Relaxed surfaces of In8BiAs7 (F-43m)

Miller indices refer to the conventional cell with roughly a = 12.3 Å. A slab's termination, or an adsorbate's site, needn't be the most stable one. Unless it was free, the lattice is the bulk crystal's, which may come from another functional.

A (110) slab (21 As, 3 Bi and 24 In atoms), relaxed in PBEsol with the first 16 atoms held:
48
Lattice="8.7211 0 0 0 12.3335 0 0 0 25.4687" pbc="T T F"
In 4.361 4.549 11.591
As 2.174 3.083 11.704
As 6.547 3.083 11.704
In 0 4.631 11.69
As 2.187 9.25 11.691
As 6.534 9.25 11.691
In 4.361 10.797 11.706
In 0 10.716 11.805
As 0 0.009 13.878
As 4.361 0 13.878
In 2.188 1.536 13.878
In 6.533 1.536 13.878
As 0 6.157 13.878
Bi 4.361 6.167 13.878
In 2.073 7.784 13.878
In 6.648 7.784 13.878
As 2.207 3.007 7.131
As 6.514 3.007 7.131
As 2.265 8.928 7.121
As 6.456 8.928 7.121
In 0 10.112 7.693
In 4.361 4.324 7.805
In 0 4.22 7.886
In 4.361 10.333 7.882
Bi 0 0.004 9.441
In 2.289 1.69 9.433
In 6.432 1.69 9.433
As 4.361 0.039 9.544
In 2.178 7.74 9.49
In 6.543 7.74 9.49
As 0 6.221 9.575
As 4.361 6.235 9.559
As 2.163 3.101 16.028
As 6.558 3.101 16.028
As 2.154 9.354 16.003
As 6.567 9.354 16.003
In 0 4.663 16.102
In 4.361 10.844 16.091
In 0 10.909 16.153
In 4.361 4.574 16.268
In 2.188 7.296 17.62
In 6.533 7.296 17.62
In 2.221 1.147 17.751
In 6.5 1.147 17.751
As 0 6.038 18.362
As 4.361 12.15 18.394
As 4.361 6.067 18.462
Bi 0 12.072 18.836

A (110) slab (42 As, 6 Bi and 48 In atoms), relaxed in PBEsol with the first 48 atoms held:
96
Lattice="12.3335 0 0 0 17.4422 0 0 0 27.5416" pbc="T T F"
In 4.549 4.361 11.591
In 4.549 13.082 11.591
In 4.631 0 11.69
As 3.083 2.174 11.704
As 9.25 2.187 11.691
In 10.797 4.361 11.706
As 3.083 6.547 11.704
As 9.25 6.534 11.691
In 4.631 8.721 11.69
As 3.083 10.895 11.704
As 9.25 10.908 11.691
In 10.797 13.082 11.706
As 3.083 15.268 11.704
As 9.25 15.255 11.691
In 10.716 0 11.805
In 10.716 8.721 11.805
As 0.009 0 13.878
As 6.157 0 13.878
In 7.784 2.073 13.878
In 1.536 2.188 13.878
As 0 4.361 13.878
Bi 6.167 4.361 13.878
In 1.536 6.533 13.878
In 7.784 6.648 13.878
As 0.009 8.721 13.878
As 6.157 8.721 13.878
In 7.784 10.794 13.878
In 1.536 10.909 13.878
As 0 13.082 13.878
Bi 6.167 13.082 13.878
In 1.536 15.254 13.878
In 7.784 15.369 13.878
In 10.716 0 15.951
In 10.716 8.721 15.951
In 4.631 0 16.066
As 3.083 2.174 16.052
As 9.25 2.187 16.065
In 10.797 4.361 16.051
As 3.083 6.547 16.052
As 9.25 6.534 16.065
In 4.631 8.721 16.066
As 3.083 10.895 16.052
As 9.25 10.908 16.065
In 10.797 13.082 16.051
As 3.083 15.268 16.052
As 9.25 15.255 16.065
In 4.549 4.361 16.166
In 4.549 13.082 16.166
As 2.935 2.155 7.177
As 8.973 6.415 7.163
As 3.004 6.498 7.163
As 3.005 10.943 7.16
As 8.973 11.022 7.161
As 2.935 15.286 7.175
As 9.592 1.865 7.531
As 9.589 15.572 7.528
In 10.123 8.719 7.726
In 4.224 0 7.897
In 4.253 4.308 7.865
In 4.201 8.721 7.913
In 4.255 13.132 7.86
In 10.373 4.325 7.978
In 10.372 13.113 7.975
Bi 11.371 17.439 8.868
In 1.674 6.368 9.448
In 1.68 11.074 9.446
In 1.562 1.959 9.469
In 7.814 2.131 9.453
As 6.247 4.301 9.546
In 7.712 6.514 9.491
Bi 0.031 8.722 9.454
In 7.714 10.927 9.49
As 6.246 13.139 9.542
In 7.815 15.307 9.453
In 1.567 15.475 9.468
As 6.233 -0.002 9.573
As 0.101 4.242 9.604
As 6.226 8.721 9.582
As 0.1 13.198 9.602
In 7.185 2.119 17.674
In 1.074 2.196 17.717
In 7.25 6.522 17.671
In 1.072 10.941 17.715
In 7.179 11.007 17.671
In 1.076 15.228 17.714
In 7.203 15.263 17.678
In 1.107 6.5 17.829
As 12.098 4.343 18.37
As 5.977 8.688 18.39
As 12.095 13.083 18.364
As 5.895 17.418 18.413
As 5.96 4.399 18.476
As 5.899 13.125 18.486
Bi 11.915 8.734 18.678
Bi 11.91 17.434 18.668
In 4.003 6.596 19.125

A (310) slab (42 As, 6 Bi and 48 In atoms), relaxed in PBEsol:
96
Lattice="12.3335 0 0 0 19.5009 0 0 0 26.1664" pbc="T T F"
As 8.786 3.406 7.335
As 8.503 13.342 7.344
Bi 6.819 5.329 7.6
As 6.743 14.979 7.901
As 0.028 15.531 7.925
In 11.349 17.904 8.023
As 0.068 5.603 8.08
In 11.388 7.978 8.168
In 0.98 0.271 8.735
In 1.213 9.739 8.685
In 8 1.431 8.799
In 8.07 11.221 8.804
As 3.19 18.444 8.868
As 3.389 8.393 8.998
In 10.464 14.088 9.011
In 10.578 4.108 9.218
As 9.104 8.82 9.222
As 9.093 18.559 9.203
In 5.093 4.128 9.523
In 5.163 13.826 9.637
Bi 12.263 11.952 9.943
In 1.568 16.545 9.896
In 1.585 6.667 10.022
In 7.716 16.351 9.987
In 7.598 6.734 10.083
As 12.129 2.079 10.197
As 6.032 1.877 10.438
As 6.068 11.529 10.445
As 3.086 14.622 11.035
In 4.305 19.402 11.008
As 3.131 4.808 11.121
In 4.429 9.496 11.131
In 10.694 0.025 11.19
In 10.73 9.814 11.154
As 9.145 4.943 11.273
As 9.23 14.607 11.283
As 12.324 7.808 11.94
As 12.328 17.53 11.912
In 1.565 2.848 11.998
As 6.168 7.717 12.092
Bi 6.154 17.501 12.057
In 1.562 12.731 12.152
In 7.634 2.989 12.282
In 7.655 12.668 12.278
As 3.016 0.933 13.039
As 3.061 10.732 13.028
As 9.183 1.017 13.127
In 4.666 5.775 13.102
In 10.713 6.029 13.056
As 9.228 10.719 13.139
In 4.547 15.422 13.111
In 10.832 15.676 13.065
In 1.488 8.783 13.888
In 1.467 18.462 13.885
In 7.729 8.72 14.015
Bi 12.32 3.95 14.109
As 0.001 13.734 14.074
As 6.158 13.643 14.226
In 7.732 18.603 14.168
As 6.161 3.921 14.255
As 3.063 6.844 14.883
As 2.978 16.508 14.893
In 4.528 1.925 14.976
In 4.563 11.637 15.012
In 10.596 11.955 15.036
As 9.298 16.643 15.045
As 9.252 6.829 15.131
In 10.472 2.049 15.158
As 12.199 0.073 15.729
As 12.235 9.922 15.721
As 5.962 19.372 15.969
In 1.431 14.717 16.083
In 7.751 14.784 16.144
In 1.549 5.1 16.18
Bi 6.096 9.499 16.224
In 7.735 4.906 16.27
In 11.33 7.625 16.53
In 11.26 17.323 16.643
As 2.937 12.631 16.945
In 4.411 17.343 16.949
As 2.926 2.892 16.963
In 4.297 7.363 17.155
As 9.556 13.058 17.168
As 9.356 3.007 17.299
In 1.833 0.519 17.367
In 7.147 1.679 17.431
In 1.903 10.23 17.363
In 7.38 11.712 17.481
In 5.221 13.473 17.998
In 5.182 3.547 18.143
As 6.234 15.848 18.086
As 6.194 5.92 18.241
As 0.577 6.472 18.265
Bi 0.652 16.122 18.566
As 2.336 8.109 18.822
As 2.619 18.045 18.831

A (311) slab (21 As, 3 Bi and 24 In atoms), relaxed in PBEsol with the first 16 atoms held:
48
Lattice="8.7211 0 0 -4.3605 14.4623 0 0 0 24.3387" pbc="T T F"
As 2.187 0.651 10.949
As 6.534 0.651 10.949
Bi 0 7.889 10.951
As 4.361 7.885 10.96
In 0 5.13 11.439
In 4.361 5.254 11.408
In -2.188 12.488 11.421
In 2.188 12.488 11.421
As 2.187 4.608 12.814
As 6.534 4.608 12.814
As 0 11.837 12.802
As 4.361 11.833 12.811
In 2.073 2.004 13.207
In 6.648 2.004 13.207
In 4.361 9.213 13.274
In 0 9.268 13.39
Bi 7.697 0.214 6.844
As 4.948 0.032 7.112
As 3.148 7.219 7.067
As 5.618 7.246 7.094
In 4.268 12.295 8.115
In 2.342 5.019 8.238
In 0.13 12.197 8.223
In 6.437 5.045 8.254
As 0.03 3.944 9.014
As -2.205 11.212 9.019
As 4.39 3.723 9.206
As 2.245 10.999 9.173
In 2.356 8.328 9.376
In -2.362 8.477 9.375
In 4.394 1.068 9.516
In -0.044 1.197 9.481
As 0.019 1.165 14.588
As 2.223 8.446 14.609
As -2.209 8.566 14.646
Bi 4.321 1.333 14.784
In 2.252 5.794 15.216
In 6.655 5.981 15.172
In 4.378 12.936 15.248
In 0.034 12.989 15.256
In -0.621 3.076 16.27
In 1.494 10.202 16.414
In -1.368 10.256 16.498
In 5.282 3.323 16.605
As 0.101 5.509 16.683
As 4.444 5.75 16.688
As -2.183 12.682 16.744
As 2.233 12.64 16.75

A (511) slab (35 As, 5 Bi and 40 In atoms), relaxed in PBEsol with the first 28 atoms held:
80
Lattice="8.7211 0 0 -4.3605 22.658 0 0 0 26.3935" pbc="T T F"
Bi 0 8.392 11.16
As 4.361 8.389 11.169
As -2.174 19.727 11.162
As 2.174 19.727 11.162
In 4.361 5.868 12.043
In -2.288 17.224 11.977
In 2.288 17.224 11.977
In 0 5.75 12.094
As 2.187 1.252 12.345
As 6.534 1.252 12.345
As 0 12.59 12.338
As 4.361 12.588 12.347
In 4.361 10.079 13.234
In -2.188 21.398 13.242
In 2.188 21.398 13.242
In 0 10.153 13.339
As 2.187 5.461 13.535
As 6.534 5.461 13.535
Bi 0 16.784 13.534
As 4.361 16.781 13.543
In 2.073 2.958 14.351
In 6.648 2.958 14.351
In 4.361 14.26 14.416
In 0 14.142 14.468
As 2.187 9.644 14.719
As 6.534 9.644 14.719
As 0 20.982 14.712
As 4.361 20.98 14.72
As 3.121 7.201 7.498
As 5.591 7.18 7.488
As -3.394 18.538 7.56
As -0.915 18.521 7.579
Bi 8.172 0.018 8.359
In -2.12 22.612 8.383
In 4.367 11.452 8.461
As -1.868 11.305 8.634
As 1.882 11.353 8.632
As 0.387 22.557 8.733
In 4.509 16.471 8.901
In 2.302 5.233 9.006
In 6.401 5.204 8.994
In -0.135 16.485 9.005
In 2.344 8.81 9.541
In 6.377 8.772 9.533
In -0.032 20.044 9.67
In 4.4 20.054 9.654
As -0.004 4.2 9.903
As 2.21 15.529 9.881
As 4.347 4.011 10.112
As -2.203 15.302 10.093
In -0.016 1.549 10.817
In 2.177 12.871 10.831
In 4.377 1.431 10.883
In -2.173 12.725 10.877
In 6.491 7.164 15.549
In 2.254 7.155 15.563
In 4.565 18.516 15.605
In -0.109 18.608 15.799
As 0.015 2.529 15.942
As -2.238 13.748 15.927
As 2.231 13.755 15.943
Bi 4.345 2.799 16.159
In 2.238 11.217 16.849
In 6.439 11.234 16.84
In -4.304 22.637 16.787
In -0.107 22.607 16.831
As 0.008 6.466 16.955
As 2.278 17.85 16.973
As 4.376 7.196 17.169
In -2.089 16.205 17.276
As -2.22 19.099 17.456
In 7.271 4.072 17.734
In 0.917 15.453 17.659
In -0.101 8.803 17.891
In 2.276 20.134 18.026
As -2.223 21.549 18.085
Bi 4.362 9.756 18.361
As -0.02 11.236 18.372
As 2.173 22.58 18.359
In 4.353 4.725 18.735
